Relaxed structures from a DFT study of an O vacancy near the interface of monoclinic HfO2(001) on amorphous SiO2

They can include metastable forms and reference structures, such as a clean host or a free molecule. Learned potentials proposed many of the starting structures, and made any amorphous part.

A periodic cell (Hf100O355Si78, charge +2), relaxed in HSE06:
533
Lattice="11.5873 11.5557 0 -11.3424 11.5557 0 0 0 26.6217" pbc="T T T"
O 7.865 8.769 0
O -0.967 1.8 0.124
O 0.516 4.07 0.082
O 2.892 8.65 0.085
O -3.503 8.836 0.098
O -8.006 11.332 0.094
O 3.45 11.347 0.103
O -0.841 13.377 0.109
O 0.583 15.659 0.072
O 3.014 20.21 0.081
O 1.219 6.733 0.243
O -2.052 16.915 0.151
O 1.32 18.303 0.194
O -5.198 15.728 0.311
O 6.305 15.718 0.331
O -1.819 5.304 0.531
O 0.607 9.302 0.529
O -8.563 13.862 0.511
O 2.922 13.882 0.518
O 0.704 20.848 0.509
O -3.878 11.807 0.608
O 7.586 11.768 0.645
O -5.976 7.026 0.719
O 5.448 7.003 0.72
Hf -5.765 11.398 0.657
Hf 5.684 11.413 0.697
Hf 3.542 6.777 0.931
Hf 3.711 18.349 0.913
Hf -1.363 20.552 0.911
Hf -1.454 9.018 0.976
Hf 0.783 2.23 1.238
Hf 0.912 13.781 1.222
Hf -3.586 16.035 1.237
Hf -3.684 4.487 1.27
Hf -2.216 12.344 1.404
Hf 9.244 12.335 1.423
Hf -6.618 14.749 1.409
Hf 4.865 14.761 1.395
Hf 0.132 5.585 1.609
Hf -9.057 10.098 1.554
Hf 2.414 10.098 1.557
Hf 0.293 17.163 1.569
Hf -4.63 8.002 1.671
Hf 6.804 7.978 1.65
O 3.605 4.908 1.767
O -10.142 11.868 1.785
O 1.324 11.869 1.783
O -3.038 14.229 1.813
O 8.437 14.23 1.832
O 3.75 16.481 1.762
O -5.619 9.731 1.877
O 5.84 9.713 1.873
O -0.779 18.851 1.914
O -0.828 7.353 2.019
O -1.327 10.692 2.403
O 10.122 10.673 2.38
O -5.885 12.991 2.36
O 5.598 13.006 2.368
O -3.714 6.172 2.474
O 1.045 15.328 2.54
O -3.622 17.711 2.456
O 0.904 3.769 2.566
O 3.277 8.342 2.57
O 3.399 19.894 2.561
O -2.844 8.671 2.716
O 8.607 8.658 2.675
O -0.519 13.301 2.729
O -0.641 1.737 2.757
O -7.624 10.947 2.798
O 3.868 10.959 2.791
O -5.074 15.554 2.839
O 6.436 15.574 2.842
O 1.76 17.814 2.818
O 1.658 6.26 2.87
O -1.075 16.633 3.108
O -1.143 5.112 3.245
O -7.812 14.4 3.231
O 3.683 14.415 3.236
O 1.268 9.741 3.3
O -3.202 12.105 3.277
O 8.273 12.109 3.302
O 1.365 21.286 3.262
O -5.583 7.575 3.475
O 5.87 7.566 3.471
Hf 2.615 4.61 3.717
Hf -1.972 6.97 3.715
Hf -6.63 9.342 3.744
Hf 4.832 9.334 3.749
Hf -11.13 11.546 3.656
Hf 0.338 11.555 3.654
Hf -4.203 13.836 3.683
Hf 7.272 13.843 3.7
Hf 2.748 16.169 3.69
Hf -1.875 18.503 3.667
Hf -7.379 12.6 4.034
Hf 4.095 12.607 4.036
Hf -2.8 10.298 4.098
Hf 8.662 10.283 4.088
Hf -0.492 14.911 4.13
Hf 1.886 19.487 4.123
Hf -0.605 3.346 4.176
Hf -5.148 5.691 4.179
Hf 1.768 7.927 4.156
Hf -5.043 17.234 4.168
O -9.412 12.332 4.428
O 2.062 12.355 4.407
O -2.606 3.035 4.525
O 4.31 5.38 4.504
O -4.813 10.027 4.453
O 6.649 10.021 4.457
O -2.492 14.59 4.5
O 4.444 16.946 4.48
O -0.139 19.112 4.517
O -0.24 7.566 4.583
O 10.537 10.545 5.038
O -5.489 12.87 5.035
O 5.984 12.864 5.043
O 1.306 3.63 5.128
O -3.247 5.928 5.13
O -0.916 10.55 5.055
O 1.423 15.191 5.094
O -3.137 17.487 5.092
O -7.828 8.25 5.156
O 3.644 8.244 5.178
O -0.194 13.03 5.317
O -0.312 1.459 5.356
O -2.518 8.384 5.366
O -7.088 10.716 5.352
O 4.372 10.705 5.366
O -4.741 15.331 5.395
O 6.73 15.328 5.398
O 2.185 17.633 5.397
O -2.405 19.935 5.35
O 2.066 6.067 5.459
O -3.187 11.306 5.914
O 8.281 11.28 5.929
O -7.75 13.598 5.914
O 3.72 13.588 5.918
O -0.853 15.976 5.903
O 1.474 20.524 5.905
O -0.962 4.374 5.986
O 5.95 6.593 6.049
O 1.372 8.934 5.987
O -5.512 6.594 6.05
Hf 1.593 1.729 6.298
Hf -0.621 8.62 6.349
Hf -5.186 10.961 6.29
Hf 6.282 10.961 6.297
Hf 1.714 13.297 6.273
Hf -2.863 15.621 6.33
Hf -0.503 20.177 6.318
Hf -2.983 4.053 6.357
Hf 3.929 6.356 6.398
Hf 4.048 17.914 6.367
Hf -8.365 9.651 6.742
Hf -1.441 11.987 6.696
Hf 10.019 11.968 6.717
Hf -6.025 14.301 6.72
Hf 5.444 14.306 6.724
Hf 0.773 5.053 6.818
Hf -3.768 7.348 6.789
Hf 3.116 9.646 6.776
Hf 0.888 16.626 6.766
Hf -3.655 18.912 6.78
O 2.108 11.419 7.027
O -4.761 9.118 7.09
O 6.7 9.125 7.119
O -9.324 11.442 7.064
O -2.366 13.812 7.131
O 9.092 13.786 7.147
O 4.485 16.088 7.134
O 4.36 4.528 7.169
O -0.042 18.416 7.214
O -0.153 6.845 7.254
O -0.47 21.825 7.641
O 1.657 3.343 7.749
O -0.586 10.288 7.655
O -5.139 12.604 7.655
O 6.335 12.602 7.668
O 1.77 14.919 7.701
O -2.795 17.223 7.749
O -2.888 5.652 7.785
O 3.994 7.946 7.8
O -7.466 7.958 7.765
O -6.686 10.519 7.935
O 4.783 10.521 7.949
O 0.219 12.861 7.923
O 0.105 1.28 7.975
O -2.111 8.202 8.009
O -4.331 15.185 7.998
O 7.15 15.18 8.006
O 2.563 17.476 8.023
O -2.004 19.751 8.029
O 2.444 5.909 8.099
O 8.956 11.642 8.536
O -2.524 11.655 8.485
O 2.121 20.844 8.5
O -7.053 13.979 8.566
O 4.43 14.004 8.556
O -0.217 16.261 8.579
O -0.287 4.702 8.68
O -4.786 7.039 8.687
O 6.642 7.038 8.691
O 2.067 9.324 8.655
Hf -5.801 8.804 8.931
Hf -10.381 11.095 8.889
Hf 1.092 11.14 8.859
Hf -3.441 13.434 8.892
Hf 8.044 13.433 8.918
Hf 3.331 4.185 8.988
Hf 5.651 8.81 8.953
Hf 3.444 15.767 8.958
Hf -1.125 18.07 9.05
Hf -1.24 6.512 9.059
Hf -2.104 9.855 9.324
Hf -6.651 12.134 9.3
Hf 4.83 12.161 9.289
Hf 0.267 14.463 9.349
Hf 0.176 2.863 9.409
Hf -4.356 5.204 9.443
Hf 9.367 9.828 9.364
Hf -4.261 16.767 9.426
Hf 2.606 19.103 9.447
Hf 2.443 7.508 9.512
O 2.821 11.91 9.595
O 7.375 9.546 9.741
O -4.082 9.579 9.687
O -8.637 11.774 9.712
O -1.816 2.467 9.892
O -1.716 13.971 9.885
O -6.277 16.477 9.896
O 5.227 16.453 9.855
O 0.637 18.655 9.908
O 0.481 7.134 9.961
O -0.193 10.127 10.214
O -4.771 12.415 10.249
O -0.099 21.668 10.208
O 2.078 3.102 10.344
O 6.714 12.408 10.268
O 2.126 14.742 10.288
O -2.485 5.405 10.43
O -7.039 7.735 10.39
O -2.399 16.922 10.352
O 4.381 7.735 10.471
O -6.326 10.221 10.514
O 5.108 10.197 10.541
O 0.585 12.558 10.509
O -4.024 14.856 10.534
O 0.472 0.961 10.573
O 7.483 14.862 10.551
O 2.961 17.152 10.615
O 2.768 5.577 10.706
O -1.83 7.989 10.675
O -1.667 19.459 10.743
O -2.508 11.014 11.076
O 8.961 10.952 11.148
O -7.026 13.126 11.13
O 4.452 13.153 11.091
O 2.236 20.377 11.107
O -0.114 15.447 11.216
O -0.139 3.755 11.347
O 2.071 8.484 11.415
O -4.746 6.135 11.516
Hf 2.444 12.769 11.497
Hf -2.205 3.643 11.621
Hf 0.008 8.469 11.64
Hf -4.408 10.492 11.572
Hf 7.044 10.476 11.604
Hf -9.013 12.702 11.58
Hf -2.147 15.21 11.57
Hf 4.832 17.475 11.613
O -4.627 17.686 11.553
Hf 4.71 5.963 11.661
Hf 0.231 19.795 11.703
Hf -0.762 11.67 11.805
Hf -5.224 13.774 11.794
Hf 6.264 13.774 11.805
Hf -7.599 9.427 11.904
Hf 10.748 11.516 11.851
Hf 1.682 4.433 12.043
Hf 3.873 9.39 11.976
Hf 1.664 16.138 11.997
O 2.886 11.027 12.162
Hf -3.049 7.069 12.309
O -3.959 8.773 12.318
O 7.503 8.79 12.41
O -8.435 11.086 12.396
Hf -2.947 18.622 12.43
O -6.384 15.405 12.511
O 5.154 15.432 12.487
O 1.579 18.391 12.538
O -0.585 9.985 12.706
O -0.337 21.373 12.716
O 9.774 13.185 12.83
O -1.739 13.28 12.787
O 2.675 14.449 12.811
O 7.317 12.25 12.891
O -4.138 12.25 12.863
O 2.587 2.836 13.017
O -7.476 7.671 13.005
O -1.988 5.044 13.054
O -0.861 7.239 13.077
O -5.985 10.499 13.076
O 5.396 10.556 13.074
O 0.774 12.361 13.141
O -3.775 14.656 13.065
O 7.797 14.652 13.053
O -2.021 16.528 13.069
O 3.249 5.565 13.247
O 4.305 7.744 13.207
O -10.635 12.17 13.174
O -0.856 18.63 13.189
O 3.397 16.904 13.252
O 0.651 5.211 13.461
Si 4.11 14.706 13.53
O 4.917 13.199 13.599
Si -3.122 13.293 13.649
O 0.576 16.304 13.616
Si 2.817 18.392 13.576
O -6.532 13.132 13.719
Si 8.38 13.261 13.661
Si -7.265 14.63 13.658
Si -0.782 5.777 13.866
Si -0.758 17.126 13.912
Si 3.378 6.858 14.235
O 1.472 10.041 14.196
Si 5.131 11.655 14.233
O -3.24 7.025 14.311
Si -6.268 11.546 14.274
O 1.707 21.305 14.272
O -3.257 18.521 14.422
Si -10.622 11.224 14.479
Si 0.728 11.476 14.483
O 1.976 7.572 14.622
O 3.831 11.165 15.008
O -7.486 10.95 15.107
O 10.8 10.995 15.079
O -0.783 11.197 15.059
O 3.984 15.065 15.054
O -7.175 15.282 15.101
O 2.367 18.877 15.05
Si 1.457 8.913 15.346
O -3.122 13.212 15.265
O 8.297 13.209 15.281
O -5.137 11.709 15.401
O 6.224 11.769 15.4
O -0.877 5.508 15.461
O -0.928 16.892 15.508
Si 1.703 20.276 15.536
O -2.607 9.26 15.609
O 4.065 6.609 15.659
Si -3.196 7.734 15.741
O 8.941 9.127 15.67
O -9.778 11.87 15.724
O -0.06 8.766 15.841
O 1.563 12.044 15.771
Si -3.062 19.198 15.85
Si -1.196 9.925 15.995
O 0.161 20.171 15.988
Si -0.984 21.333 16.062
Si 6.99 12.907 16.242
Si -8.537 10.998 16.315
Si 2.827 11.136 16.257
Si -4.378 12.832 16.261
O -4.672 7.765 16.38
O 6.092 14.251 16.432
O 2.41 9.565 16.509
O -5.277 14.156 16.538
Si 4.697 15.089 16.489
O 6.856 7.724 16.606
Si -6.622 15.044 16.611
O -9.005 9.478 16.67
O 4.882 16.657 16.787
O -2.332 6.973 16.908
Si -1.091 5.955 17.009
Si -1.001 17.353 17.043
O -2.193 18.432 17.015
Si 4.12 6.294 17.243
O -7.847 14.311 17.345
O -6.359 16.469 17.328
O 0.243 6.707 17.529
O -1.194 10.434 17.512
O 10.287 10.365 17.547
O 3.623 14.444 17.494
O 0.386 18.025 17.522
O -7.92 11.696 17.618
O 3.479 11.792 17.57
O -6.846 7.645 17.668
O -4.011 12.21 17.701
O 7.311 12.3 17.703
Si -5.329 8.233 17.766
O -5.072 9.814 17.86
O 2.702 6.054 17.96
O 4.797 7.534 18.039
Si 6.247 8.244 17.983
O 6.397 9.832 17.961
Si 4.368 17.646 17.959
O -1.326 4.772 18.138
O -1.247 16.173 18.176
O 2.801 17.497 18.223
Si -8.243 13.113 18.333
Si 3.189 13.175 18.375
O 1.538 1.608 18.683
Si 1.319 6.44 18.697
Si -4.361 10.978 18.723
O 1.624 13.216 18.742
Si 7.061 11.077 18.757
Si 1.368 17.915 18.79
Si -1.35 10.569 19.1
Si 10.093 10.622 19.114
O -4.74 7.617 19.156
O 5.175 17.138 19.255
O 6.942 7.778 19.422
O -2.946 10.585 19.422
O 8.499 10.717 19.415
O 10.859 11.974 19.517
Si -0.653 4.445 19.614
O 0.763 5.241 19.632
O 1.502 7.746 19.614
O -0.609 11.923 19.565
O -7.288 13.243 19.618
Si -0.581 15.908 19.649
O 1.451 19.301 19.587
O 4.121 13.228 19.674
O -5.474 11.309 19.845
O 0.766 16.778 19.777
Si 0.425 1.488 19.85
O -0.336 2.898 19.908
O -0.6 9.347 19.857
O 5.966 11.351 19.905
Si 0.532 13 19.917
Si -5.26 6.375 20.047
O -0.278 14.391 20.046
O -4.147 16.741 19.983
O -0.583 20.961 19.954
O -4.022 5.401 20.317
O -9.638 10.152 20.437
Si 6.65 6.635 20.468
Si 0.836 8.919 20.48
O 1.892 10.158 20.476
Si 0.875 20.489 20.487
Si -6.483 12.281 20.631
Si 4.977 12.341 20.705
O -1.632 16.409 20.819
O -1.589 4.886 20.868
O 5.203 6.601 21.157
O -10.117 12.592 21.209
Si -3.149 16.412 21.224
O 1.345 12.565 21.267
Si -3.051 4.991 21.535
O -5.959 6.794 21.458
O -7.637 11.539 21.518
O -5.45 13.203 21.464
O 6.02 13.282 21.482
Si 2.249 11.249 21.634
Si -9.247 11.254 21.572
O 3.85 11.573 21.614
O -6.231 15.624 21.941
O -3.595 18.06 21.882
O 0.623 8.477 22.031
O 5.432 15.737 22.001
O 0.727 20.025 22.036
O 7.963 15.127 22.145
O -3.676 15.191 22.115
Si 4.881 5.591 22.412
Si -5.156 14.486 22.353
Si 6.456 14.541 22.373
Si 5.204 17.241 22.558
O -3.11 6.172 22.669
O -9.726 10.618 23.004
O 3.454 5.778 23.057
O 1.762 10.591 23.053
O 3.703 17.324 23.096
Si 0.779 9.316 23.405
Si 0.896 20.897 23.387
O -5.368 17.459 23.576
Si -4.063 18.369 23.593
O -5.422 5.865 23.841
O -0.664 9.8 23.925
O -5.286 13.983 23.879
O 6.249 13.983 23.892
O -0.559 21.369 23.887
Si -4.016 6.613 23.958
O 6.94 8.288 24.073
O -4.284 8.177 24.221
O -1.17 12.244 24.324
O 10.254 12.24 24.329
O -0.267 2.972 24.447
O 1.724 4.581 24.403
O 8.284 10.384 24.44
O -0.161 14.572 24.437
O 1.937 16.051 24.42
O -2.868 17.734 24.4
O -3.155 10.423 24.491
Si 3.207 5.149 24.553
O 1.338 8.385 24.603
O -7.817 13.003 24.596
O 3.694 13.006 24.599
Si 3.407 16.676 24.56
O 1.473 19.989 24.588
O -0.418 17.155 24.704
O -0.711 5.505 24.774
Si 9.809 10.741 24.762
Si -1.623 10.754 24.79
Si -6.53 13.981 24.903
Si 5.001 13.969 24.901
O 4.394 15.45 24.945
O -7.135 15.466 24.869
Si 0.327 4.328 25.093
Si 0.505 15.907 25.069
Si -0.38 1.588 25.221
Si 7.22 9.449 25.233
Si -0.247 13.182 25.209
O -3.278 6.035 25.282
Si -4.157 9.412 25.277
Si -1.653 17.838 25.483
O 3.453 6.218 25.672
O -5.495 10.187 25.698
O 5.924 10.262 25.678
O -10.213 12.623 25.675
O 1.273 12.691 25.675
O 3.574 17.757 25.688
Si -1.753 6.214 25.78
O -1.232 19.317 25.901
O -1.281 7.714 26.022
Si -8.582 12.654 25.986
Si 2.911 12.681 25.983
Si 1.39 8.211 26.202
Si 1.519 19.782 26.181
O -1.463 10.748 26.409
O 9.957 10.722 26.378
O -6.121 13.396 26.369
O 5.374 13.381 26.384
